Relaxed structures: I-4 ZnIn2Se4(100) on F-43m ZnSe(110)

1 cell of ZnIn2Se4(100) on 3 of ZnSe(110), with [010] along [001]; the film is strained by +3.7% and −1.1% in the plane and −1.2% along its normal. The learned potential PET-MAD placed the film on the substrate, for up to three pairs of terminations. DFT then relaxed up to 6 Å on each side of the interface, with the rest of the substrate held and the rest of the film rigid, and the same atoms of each slab alone.

The interface (16 In, 62 Se and 38 Zn atoms), relaxed in r2SCAN+rVV10:
116
Lattice="0 5.6447 0 -11.9743 0 0 0 0 56" pbc="T T F"
Se -7.986 4.357 6.864
Se -3.995 4.357 6.864
Se -0.003 4.357 6.864
Zn -9.983 3.236 7.497
Zn -5.992 3.236 7.497
Zn -2 3.236 7.497
Zn -7.982 5.633 8.933
Zn -3.991 5.633 8.933
Zn 0.001 5.633 8.933
Se -9.979 1.408 9.034
Se -5.988 1.408 9.034
Se -1.996 1.408 9.034
Zn -9.977 2.833 11.033
Zn -5.986 2.833 11.033
Zn -1.994 2.833 11.033
Se -7.982 4.252 10.989
Se -3.991 4.252 10.989
Se 0 4.252 10.989
Zn -7.983 0 13.002
Zn -3.991 0 13.002
Zn 0 0 13.002
Se -9.979 1.411 13.002
Se -5.987 1.411 13.002
Se -1.996 1.411 13.002
Zn -9.979 2.822 14.998
Zn -5.987 2.822 14.998
Zn -1.996 2.822 14.998
Se -7.983 4.234 14.998
Se -3.991 4.234 14.998
Se 0 4.234 14.998
Zn -7.983 0 16.994
Zn -3.991 0 16.994
Zn 0 0 16.994
Se -9.979 1.411 16.994
Se -5.987 1.411 16.994
Se -1.996 1.411 16.994
Zn -9.979 2.822 18.989
Zn -5.987 2.822 18.989
Zn -1.996 2.822 18.989
Se -7.983 4.234 18.989
Se -3.991 4.234 18.989
Se 0 4.234 18.989
Zn -8.022 0.029 20.945
Zn -3.998 0.047 20.93
Se -6.009 1.409 20.959
Se -1.971 1.42 21.018
Zn -11.944 5.643 20.983
Se -9.998 1.463 21.062
Se -4.034 4.201 22.837
Se -8 4.224 22.886
Zn -6.048 2.768 23.002
Zn -2.01 2.921 22.972
Se -11.942 4.245 23.032
Zn -9.921 2.786 23.188
Zn -4.081 0.145 24.606
Zn -0.048 0.334 24.685
Zn -7.864 5.637 24.849
Se -5.978 1.494 25.014
Se -2.044 1.599 25.057
Se -9.936 1.324 25.229
Se -7.935 3.821 26.524
Se -3.776 4.794 26.776
Zn -8.991 1.925 27.607
In -3.092 1.535 27.702
In -6.02 4.468 28.004
Se -10.62 3.222 28.924
Se -1.35 0.144 29.088
Se -7.486 0.712 29.198
Se -4.559 2.807 29.497
Zn -2.958 4.455 30.499
In -8.998 4.624 30.458
In -11.945 1.737 30.6
Se -4.499 0.3 31.773
Se -7.461 3.014 31.869
Se -1.425 3.33 32.041
Se -10.524 0.225 32.157
Zn -8.964 1.705 33.37
In -2.982 1.721 33.367
In -5.976 4.539 33.384
Se -10.511 3.179 34.596
Se -1.437 0.127 34.718
Se -7.412 0.507 34.86
Se -4.537 3.047 34.976
In -11.963 1.717 36.203
In -8.97 4.543 36.187
Zn -2.977 4.527 36.189
Se -4.524 0.357 37.416
Se -7.424 2.95 37.537
Se -1.425 3.33 37.679
Se -10.524 0.225 37.795
Zn -8.964 1.705 39.008
In -2.982 1.721 39.006
In -5.976 4.539 39.022
Se -10.511 3.179 40.235
Se -1.437 0.127 40.356
Se -7.412 0.507 40.498
Se -4.537 3.047 40.614
In -11.963 1.717 41.841
In -8.97 4.543 41.825
Zn -2.977 4.527 41.828
Se -4.524 0.357 43.054
Se -7.424 2.95 43.175
Se -1.425 3.33 43.318
Se -10.524 0.225 43.433
Zn -8.944 1.723 44.634
In -2.986 1.707 44.643
In -5.961 4.524 44.666
Se -10.611 3.031 45.872
Se -1.352 0.201 45.959
Se -7.413 0.484 46.171
Se -4.513 3.069 46.286
In -9.472 4.903 47.131
Zn -2.554 4.206 47.212
In -0.119 1.737 47.769
Se -10.404 0.364 49.147
Se -1.644 3.217 49.094

The strained slab of I-4 ZnIn2Se4(100) alone (16 In, 32 Se and 8 Zn atoms), relaxed in r2SCAN+rVV10:
56
Lattice="0 5.6447 0 -11.9743 0 0 0 0 38.4" pbc="T T F"
Se -4.401 0.23 7.661
Se -7.634 3.038 7.709
In -6.105 4.522 9.016
Zn -8.515 2.046 9.604
In -3.503 1.366 9.672
Se -10.501 3.165 10.515
Se -1.429 0.153 10.633
Se -7.318 0.404 10.857
Se -4.631 3.231 10.936
In -8.982 4.55 12.142
In -11.953 1.735 12.154
Zn -2.945 4.529 12.152
Se -4.521 0.369 13.373
Se -7.435 2.944 13.501
Se -1.43 3.331 13.635
Se -10.529 0.226 13.751
Zn -8.969 1.706 14.964
In -2.987 1.722 14.961
In -5.981 4.54 14.978
Se -10.517 3.181 16.191
Se -1.442 0.128 16.312
Se -7.417 0.508 16.454
Se -4.542 3.048 16.57
In -11.968 1.718 17.797
In -8.975 4.545 17.781
Zn -2.982 4.529 17.783
Se -4.529 0.358 19.01
Se -7.429 2.951 19.131
Se -1.43 3.331 19.273
Se -10.529 0.226 19.389
Zn -8.969 1.706 20.603
In -2.987 1.722 20.6
In -5.981 4.54 20.616
Se -10.517 3.181 21.829
Se -1.442 0.128 21.95
Se -7.417 0.508 22.093
Se -4.542 3.048 22.208
In -11.968 1.718 23.436
In -8.975 4.545 23.419
Zn -2.982 4.529 23.422
Se -4.529 0.358 24.648
Se -7.429 2.951 24.769
Se -1.43 3.331 24.912
Se -10.529 0.226 25.027
Zn -8.949 1.725 26.228
In -2.991 1.708 26.237
In -5.966 4.525 26.26
Se -10.616 3.032 27.466
Se -1.357 0.202 27.553
Se -7.418 0.485 27.765
Se -4.518 3.071 27.88
In -9.477 4.904 28.725
Zn -2.559 4.207 28.806
In -0.124 1.738 29.363
Se -10.409 0.365 30.741
Se -1.649 3.218 30.688
